Relaxed structures: I4/mmm SrO2(001) on P2/c MgWO4(110)

6 cells of SrO2(001) on 2 of MgWO4(110), with [110] along [001]; the film is strained by −1.7% and −2.3% in the plane and +1.4% along its normal. The learned potential PET-MAD placed the film on the substrate, for up to three pairs of terminations. DFT then relaxed up to 6 Å on each side of the interface, with the rest of the substrate held and the rest of the film rigid, and the same atoms of each slab alone.

The interface (24 Mg, 168 O, 36 Sr and 24 W atoms), relaxed in r2SCAN+rVV10:
252
Lattice="4.9077 0 0 -0.0712 14.6467 0 0 0 56" pbc="T T F"
O 3.62 5.766 6.882
O 3.585 13.089 6.882
O 4.141 1.623 6.969
O 4.105 8.947 6.969
Mg 3.893 3.64 7.541
Mg 3.857 10.963 7.541
W 3.621 0.046 7.689
W 3.585 7.37 7.689
O 1.949 0.399 8.079
O 1.914 7.723 8.079
O 0.702 4.314 8.181
O 0.666 11.637 8.181
O 2.916 3.335 9.284
O 4.423 7.082 9.252
O 2.88 10.659 9.284
O 4.387 14.405 9.252
W 1.337 4.274 9.826
W 1.301 11.598 9.826
Mg 1.281 0.541 9.949
Mg 1.245 7.864 9.949
O 0.424 2.377 10.118
O 2.045 5.898 10.086
O 0.389 9.7 10.118
O 2.009 13.221 10.086
O 4.675 4.605 10.867
O 4.639 11.929 10.867
O 3.01 1.111 10.953
O 2.974 8.434 10.953
Mg 3.738 6.408 11.115
Mg 3.703 13.732 11.115
W 3.785 2.708 11.173
W 3.749 10.032 11.173
O 2.236 3.671 11.664
O 2.2 10.994 11.664
O 0.565 0.013 11.836
O 0.529 7.337 11.836
O 4.506 2.608 12.809
O 4.47 9.931 12.809
O 2.833 6.281 12.946
O 2.797 13.604 12.946
Mg 1.298 3.538 13.502
W 1.28 7.255 13.457
Mg 1.262 10.861 13.502
W 1.245 14.578 13.457
O 2.052 1.552 13.679
O 0.379 5.346 13.716
O 2.016 8.876 13.679
O 0.343 12.67 13.716
O 4.671 0.247 14.51
O 2.998 4.041 14.548
O 4.636 7.57 14.51
O 2.963 11.364 14.548
Mg 3.752 2.055 14.724
Mg 3.716 9.378 14.724
W 3.734 5.661 14.77
W 3.699 12.985 14.77
O 2.182 6.636 15.281
O 2.146 13.959 15.281
O 0.544 2.986 15.418
O 0.509 10.309 15.418
O 4.47 5.57 16.403
O 4.435 12.893 16.403
O 2.833 1.92 16.54
O 2.797 9.243 16.54
W 1.28 2.894 17.051
Mg 1.262 6.501 17.096
W 1.245 10.218 17.051
Mg 1.227 13.824 17.096
O 0.379 0.985 17.31
O 2.016 4.515 17.273
O 0.343 8.309 17.31
O 1.981 11.838 17.273
O 4.636 3.209 18.105
O 2.963 7.003 18.142
O 4.6 10.533 18.105
O 2.927 14.327 18.142
Mg 3.716 5.018 18.319
Mg 3.681 12.341 18.319
W 3.734 1.301 18.364
W 3.699 8.624 18.364
O 2.182 2.275 18.875
O 2.146 9.598 18.875
O 0.509 5.948 19.012
O 0.473 13.271 19.012
O 4.47 1.209 19.998
O 4.434 8.533 19.998
O 2.797 4.882 20.134
O 2.761 12.206 20.134
W 1.245 5.857 20.645
W 1.209 13.18 20.645
Mg 1.262 2.14 20.691
Mg 1.227 9.463 20.691
O 2.016 0.154 20.867
O 0.343 3.948 20.905
O 1.981 7.477 20.867
O 0.308 11.271 20.905
O 2.963 2.643 21.736
O 4.6 6.172 21.699
O 2.927 9.966 21.736
O 4.565 13.495 21.699
Mg 3.716 0.657 21.913
Mg 3.681 7.98 21.913
W 3.699 4.263 21.959
W 3.663 11.586 21.959
O 2.146 5.238 22.469
O 2.111 12.561 22.469
O 0.509 1.587 22.606
O 0.473 8.911 22.606
O 4.457 4.162 23.574
O 4.397 11.522 23.589
O 2.734 7.852 23.714
O 2.8 0.518 23.798
W 1.252 1.473 24.234
W 1.194 8.811 24.237
Mg 1.237 5.121 24.265
Mg 1.202 12.44 24.354
O 2.003 3.081 24.464
O 0.294 6.909 24.484
O 1.948 10.423 24.477
O 0.29 14.258 24.61
O 2.925 5.596 25.275
O 4.545 9.123 25.288
O 4.643 1.83 25.368
O 2.901 12.991 25.444
Mg 3.749 3.654 25.459
W 3.643 7.219 25.541
Mg 3.666 10.96 25.49
W 3.652 14.594 25.707
O 2.06 8.15 26.076
O 2.183 0.939 26.183
O 0.551 4.564 26.151
O 0.438 11.781 26.209
O 4.259 7.081 27.176
O 3.038 3.768 27.312
O 2.922 10.854 27.341
O 4.368 14.553 27.34
W 1.425 4.344 27.696
W 1.21 11.097 27.701
Mg 1.084 7.737 27.813
Mg 1.107 1.049 27.89
O 0.527 9.537 28.229
O 0.681 2.919 28.455
O 1.518 5.946 28.519
O 1.082 12.267 28.988
O 1.812 0.246 29.491
Sr 4.057 13.963 30.116
O 4.161 1.873 30.628
O 4.138 6.759 30.569
O 1.641 9.207 30.601
O 1.717 4.299 30.691
O 3.937 11.517 30.71
O 1.601 14.185 30.78
Sr 4.115 9.157 31.342
Sr 4.165 4.271 31.413
Sr 1.69 6.716 31.386
Sr 1.697 1.88 31.455
Sr 1.563 11.701 31.464
O 4.017 12.255 32.02
O 4.144 1.861 32.121
O 4.145 6.747 32.076
O 1.688 9.222 32.104
O 1.72 4.326 32.185
O 1.681 1.86 33.978
O 4.131 4.378 33.976
O 1.658 6.825 33.974
O 4.099 9.294 33.964
O 1.611 11.734 33.973
O 4.072 14.131 33.969
Sr 4.134 1.902 34.627
Sr 1.672 4.36 34.733
Sr 4.111 6.809 34.703
Sr 1.642 9.252 34.727
Sr 4.07 11.737 34.663
Sr 1.617 14.141 34.874
O 1.678 1.929 35.465
O 4.12 4.37 35.465
O 1.654 6.811 35.465
O 4.096 9.252 35.465
O 1.63 11.694 35.465
O 4.072 14.135 35.465
O 4.131 1.93 37.329
O 1.665 4.371 37.329
O 4.107 6.812 37.329
O 1.642 9.253 37.329
O 4.084 11.694 37.329
O 1.618 14.135 37.329
Sr 1.678 1.93 38.081
Sr 4.12 4.372 38.081
Sr 1.654 6.813 38.081
Sr 4.096 9.254 38.081
Sr 1.631 11.695 38.081
Sr 4.073 14.136 38.081
O 4.132 1.929 38.832
O 1.666 4.37 38.832
O 4.108 6.811 38.832
O 1.642 9.252 38.832
O 4.084 11.694 38.832
O 1.619 14.135 38.832
O 1.677 1.93 40.696
O 4.119 4.371 40.696
O 1.654 6.812 40.696
O 4.096 9.253 40.696
O 1.63 11.694 40.696
O 4.072 14.135 40.696
Sr 4.132 1.93 41.448
Sr 1.666 4.372 41.448
Sr 4.108 6.813 41.448
Sr 1.643 9.254 41.448
Sr 4.084 11.695 41.448
Sr 1.619 14.136 41.448
O 1.678 1.929 42.199
O 4.12 4.37 42.199
O 1.654 6.811 42.199
O 4.096 9.252 42.199
O 1.63 11.694 42.199
O 4.072 14.135 42.199
O 4.131 1.93 44.063
O 1.665 4.371 44.063
O 4.107 6.812 44.063
O 1.642 9.253 44.063
O 4.084 11.694 44.063
O 1.618 14.135 44.063
Sr 1.675 1.931 44.803
Sr 4.117 4.373 44.803
Sr 1.652 6.814 44.803
Sr 4.093 9.255 44.803
Sr 1.628 11.696 44.803
Sr 4.07 14.137 44.803
O 4.127 1.933 45.557
O 1.661 4.374 45.557
O 4.103 6.816 45.557
O 1.638 9.257 45.557
O 4.08 11.698 45.557
O 1.614 14.139 45.557
O 1.677 1.925 47.436
O 4.119 4.366 47.436
O 1.653 6.807 47.436
O 4.095 9.248 47.436
O 1.629 11.689 47.436
O 4.071 14.13 47.436
Sr 4.131 1.926 48.149
Sr 1.666 4.367 48.149
Sr 4.108 6.808 48.149
Sr 1.642 9.249 48.149
Sr 4.084 11.69 48.149
Sr 1.618 14.131 48.149
O 1.678 1.923 48.946
O 4.12 4.364 48.946
O 1.654 6.805 48.946
O 4.096 9.246 48.946
O 1.63 11.687 48.946
O 4.072 14.128 48.946

The strained slab of I4/mmm SrO2(001) alone (72 O and 36 Sr atoms), relaxed in r2SCAN+rVV10:
108
Lattice="4.9077 0 0 -0.0712 14.6467 0 0 0 32" pbc="T T F"
O 4.095 1.978 6.838
O 1.629 4.419 6.838
O 4.071 6.86 6.838
O 1.606 9.301 6.838
O 4.048 11.742 6.838
O 1.582 14.184 6.838
Sr 1.641 1.978 7.636
Sr 4.083 4.419 7.636
Sr 1.618 6.86 7.636
Sr 4.06 9.302 7.637
Sr 1.594 11.743 7.636
Sr 4.036 14.184 7.636
O 4.095 1.978 8.342
O 1.629 4.419 8.342
O 4.071 6.86 8.342
O 1.606 9.302 8.342
O 4.048 11.743 8.342
O 1.582 14.184 8.342
O 1.64 1.982 10.212
O 4.082 4.423 10.212
O 1.617 6.864 10.212
O 4.059 9.305 10.212
O 1.593 11.746 10.212
O 4.035 14.188 10.212
Sr 4.095 1.982 10.952
Sr 1.629 4.423 10.952
Sr 4.071 6.864 10.951
Sr 1.605 9.305 10.952
Sr 4.047 11.746 10.951
Sr 1.581 14.187 10.952
O 1.641 1.981 11.701
O 4.083 4.423 11.701
O 1.618 6.864 11.701
O 4.06 9.305 11.701
O 1.594 11.746 11.701
O 4.036 14.187 11.701
O 4.095 1.982 13.566
O 1.629 4.423 13.566
O 4.071 6.864 13.566
O 1.605 9.305 13.566
O 4.047 11.746 13.566
O 1.581 14.187 13.566
Sr 1.642 1.983 14.318
Sr 4.083 4.424 14.318
Sr 1.618 6.865 14.318
Sr 4.06 9.306 14.318
Sr 1.594 11.747 14.318
Sr 4.036 14.188 14.318
O 4.095 1.981 15.068
O 1.63 4.423 15.068
O 4.071 6.864 15.068
O 1.606 9.305 15.068
O 4.048 11.746 15.068
O 1.582 14.187 15.068
O 1.641 1.982 16.933
O 4.083 4.423 16.933
O 1.617 6.864 16.933
O 4.059 9.305 16.933
O 1.593 11.746 16.933
O 4.035 14.187 16.933
Sr 4.095 1.983 17.684
Sr 1.63 4.424 17.684
Sr 4.072 6.865 17.684
Sr 1.606 9.306 17.684
Sr 4.048 11.747 17.684
Sr 1.582 14.188 17.684
O 1.641 1.981 18.435
O 4.083 4.423 18.435
O 1.618 6.864 18.435
O 4.06 9.305 18.435
O 1.594 11.746 18.435
O 4.036 14.187 18.435
O 4.095 1.982 20.299
O 1.629 4.423 20.299
O 4.071 6.864 20.299
O 1.605 9.305 20.299
O 4.047 11.746 20.299
O 1.581 14.187 20.299
Sr 1.639 1.984 21.04
Sr 4.081 4.425 21.04
Sr 1.615 6.866 21.04
Sr 4.057 9.307 21.04
Sr 1.591 11.748 21.04
Sr 4.033 14.189 21.04
O 4.091 1.986 21.794
O 1.625 4.427 21.794
O 4.067 6.868 21.794
O 1.601 9.309 21.794
O 4.043 11.75 21.794
O 1.578 14.191 21.794
O 1.64 1.977 23.672
O 4.082 4.418 23.672
O 1.617 6.859 23.672
O 4.058 9.3 23.672
O 1.593 11.741 23.672
O 4.035 14.182 23.672
Sr 4.095 1.978 24.386
Sr 1.629 4.419 24.386
Sr 4.071 6.86 24.386
Sr 1.605 9.301 24.386
Sr 4.047 11.742 24.386
Sr 1.582 14.183 24.386
O 1.641 1.975 25.182
O 4.083 4.416 25.182
O 1.617 6.857 25.182
O 4.059 9.298 25.182
O 1.594 11.74 25.182
O 4.035 14.181 25.182

The interface (24 Mg, 168 O, 36 Sr and 24 W atoms), relaxed in r2SCAN+rVV10:
252
Lattice="4.9077 0 0 -0.0712 14.6467 0 0 0 57.6" pbc="T T F"
O 0.695 4.562 7.288
O 0.66 11.885 7.288
O 2.887 3.343 8.527
O 2.851 10.666 8.527
W 1.377 4.323 8.821
W 1.342 11.646 8.821
O 0.525 2.422 9.23
O 2.063 6.041 9.178
O 0.489 9.745 9.23
O 2.028 13.364 9.178
Mg 1.477 0.68 9.387
Mg 1.441 8.003 9.387
O 3.265 1.077 10.041
O 4.712 4.629 10.006
O 3.229 8.4 10.041
O 4.677 11.952 10.006
W 3.843 2.811 10.323
W 3.807 10.135 10.323
Mg 3.684 6.301 10.415
Mg 3.649 13.624 10.415
O 2.331 3.688 10.929
O 2.296 11.011 10.929
O 0.55 7.303 11.041
O 0.515 14.626 11.041
O 4.561 2.617 11.971
O 4.526 9.94 11.971
O 2.819 6.275 12.189
O 2.783 13.598 12.189
Mg 1.321 3.545 12.67
W 1.272 7.258 12.692
Mg 1.285 10.868 12.67
W 1.236 14.581 12.692
O 2.065 1.538 12.878
O 0.365 5.347 12.934
O 2.029 8.861 12.878
O 0.33 12.671 12.934
O 4.671 0.247 13.729
O 4.636 7.57 13.729
O 2.998 4.041 13.767
O 2.963 11.364 13.767
Mg 3.752 2.055 13.943
Mg 3.716 9.378 13.943
W 3.734 5.661 13.989
W 3.699 12.985 13.989
O 2.182 6.636 14.5
O 2.146 13.959 14.5
O 0.544 2.986 14.636
O 0.509 10.309 14.636
O 4.47 5.57 15.622
O 4.435 12.893 15.622
O 2.833 1.92 15.759
O 2.797 9.243 15.759
W 1.28 2.894 16.27
Mg 1.262 6.501 16.315
W 1.245 10.218 16.27
Mg 1.227 13.824 16.315
O 0.379 0.985 16.529
O 2.016 4.515 16.492
O 0.343 8.309 16.529
O 1.981 11.838 16.492
O 4.636 3.209 17.324
O 4.6 10.533 17.324
O 2.963 7.003 17.361
O 2.927 14.327 17.361
Mg 3.716 5.018 17.538
Mg 3.681 12.341 17.538
W 3.734 1.301 17.583
W 3.699 8.624 17.583
O 2.182 2.275 18.094
O 2.146 9.598 18.094
O 0.509 5.948 18.231
O 0.473 13.271 18.231
O 4.47 1.209 19.216
O 4.434 8.533 19.216
O 2.797 4.882 19.353
O 2.761 12.206 19.353
Mg 1.262 2.14 19.91
W 1.245 5.857 19.864
Mg 1.227 9.463 19.91
W 1.209 13.18 19.864
O 2.016 0.154 20.086
O 0.343 3.948 20.123
O 1.981 7.477 20.086
O 0.308 11.271 20.123
O 4.6 6.172 20.918
O 4.565 13.495 20.918
O 2.963 2.643 20.955
O 2.927 9.966 20.955
Mg 3.716 0.657 21.132
Mg 3.681 7.98 21.132
W 3.699 4.263 21.177
W 3.663 11.586 21.177
O 2.146 5.238 21.688
O 2.111 12.561 21.688
O 0.509 1.587 21.825
O 0.473 8.911 21.825
O 4.435 4.172 22.811
O 4.399 11.495 22.811
O 2.797 0.521 22.948
O 2.761 7.845 22.948
W 1.245 1.496 23.458
Mg 1.227 5.102 23.504
W 1.209 8.819 23.458
Mg 1.191 12.426 23.504
O 1.981 3.117 23.68
O 0.308 6.911 23.718
O 1.945 10.44 23.68
O 0.272 14.234 23.718
O 4.612 1.804 24.523
O 4.578 9.136 24.52
O 2.915 5.616 24.566
O 2.883 12.943 24.576
Mg 3.661 3.605 24.771
W 3.669 7.22 24.753
Mg 3.627 10.936 24.793
W 3.641 14.547 24.775
O 2.159 0.877 25.27
O 2.123 8.209 25.25
O 0.43 4.542 25.438
O 0.391 11.879 25.515
O 4.378 7.172 26.408
O 4.343 14.489 26.437
O 2.648 3.45 26.515
O 2.623 10.801 26.552
Mg 1.292 0.853 27.047
Mg 1.218 8.158 26.992
W 1.124 4.363 27.097
W 1.103 11.672 27.161
O 0.252 2.541 27.404
O 1.719 6.085 27.363
O 0.227 9.851 27.399
O 1.685 13.403 27.46
O 4.435 4.775 28.127
Mg 3.472 6.506 28.101
O 2.82 8.443 28.19
Mg 3.466 13.802 28.151
O 2.915 1.144 28.327
O 4.431 12.034 28.265
W 3.57 2.891 28.558
W 3.56 10.111 28.582
O 2.061 3.867 28.887
O 2.071 11.1 28.973
O 4.296 9.658 30.05
O 4.331 2.86 30.077
O 4.5 6.243 31.793
O 2.063 3.794 31.927
O 2.037 8.681 31.884
O 2.032 13.584 31.9
O 4.546 1.277 32.032
O 4.488 11.213 32.028
Sr 4.523 3.773 32.585
Sr 4.492 8.723 32.593
Sr 2.031 11.13 32.71
Sr 2.089 1.368 32.793
Sr 2.042 6.239 32.752
Sr 4.489 13.566 32.855
O 4.491 6.256 33.303
O 2.069 3.811 33.43
O 2.036 8.685 33.389
O 2.04 13.564 33.407
O 4.543 1.36 33.524
O 4.488 11.125 33.519
O 2.083 1.347 35.314
O 4.522 3.825 35.303
O 2.054 6.251 35.306
O 4.498 8.664 35.302
O 2.034 11.14 35.309
O 4.479 13.572 35.32
Sr 2.069 3.804 36.024
Sr 2.044 8.692 36.024
Sr 4.488 11.115 36.046
Sr 4.536 1.377 36.059
Sr 4.509 6.245 36.059
Sr 2.024 13.564 36.077
O 2.081 1.363 36.798
O 4.523 3.804 36.798
O 2.057 6.246 36.798
O 4.499 8.687 36.798
O 2.033 11.128 36.798
O 4.475 13.569 36.798
O 4.534 1.364 38.663
O 2.068 3.805 38.663
O 4.51 6.246 38.663
O 2.045 8.687 38.663
O 4.487 11.128 38.663
O 2.021 13.569 38.663
Sr 2.081 1.365 39.414
Sr 4.523 3.806 39.414
Sr 2.057 6.247 39.414
Sr 4.499 8.688 39.414
Sr 2.034 11.129 39.414
Sr 4.476 13.57 39.414
O 4.535 1.363 40.165
O 2.069 3.804 40.165
O 4.511 6.246 40.165
O 2.045 8.687 40.165
O 4.487 11.128 40.165
O 2.022 13.569 40.165
O 2.08 1.364 42.029
O 4.522 3.805 42.029
O 2.057 6.246 42.029
O 4.499 8.687 42.029
O 2.033 11.128 42.029
O 4.475 13.569 42.029
Sr 4.535 1.365 42.781
Sr 2.069 3.806 42.781
Sr 4.511 6.247 42.781
Sr 2.046 8.688 42.781
Sr 4.487 11.129 42.781
Sr 2.022 13.57 42.781
O 2.081 1.363 43.532
O 4.523 3.804 43.532
O 2.057 6.246 43.532
O 4.499 8.687 43.532
O 2.033 11.128 43.532
O 4.475 13.569 43.532
O 4.534 1.364 45.396
O 2.068 3.805 45.396
O 4.51 6.246 45.396
O 2.045 8.687 45.396
O 4.487 11.128 45.396
O 2.021 13.569 45.396
Sr 2.078 1.366 46.136
Sr 4.52 3.807 46.136
Sr 2.055 6.248 46.136
Sr 4.497 8.689 46.136
Sr 2.031 11.13 46.136
Sr 4.473 13.571 46.136
O 4.53 1.367 46.89
O 2.064 3.809 46.89
O 4.506 6.25 46.89
O 2.041 8.691 46.89
O 4.483 11.132 46.89
O 2.017 13.573 46.89
O 2.08 1.359 48.769
O 4.522 3.8 48.769
O 2.056 6.241 48.769
O 4.498 8.682 48.769
O 2.032 11.123 48.769
O 4.474 13.564 48.769
Sr 4.535 1.36 49.482
Sr 2.069 3.801 49.482
Sr 4.511 6.242 49.482
Sr 2.045 8.683 49.482
Sr 4.487 11.124 49.482
Sr 2.021 13.565 49.482
O 2.081 1.357 50.279
O 4.523 3.798 50.279
O 2.057 6.239 50.279
O 4.499 8.68 50.279
O 2.033 11.121 50.279
O 4.475 13.562 50.279
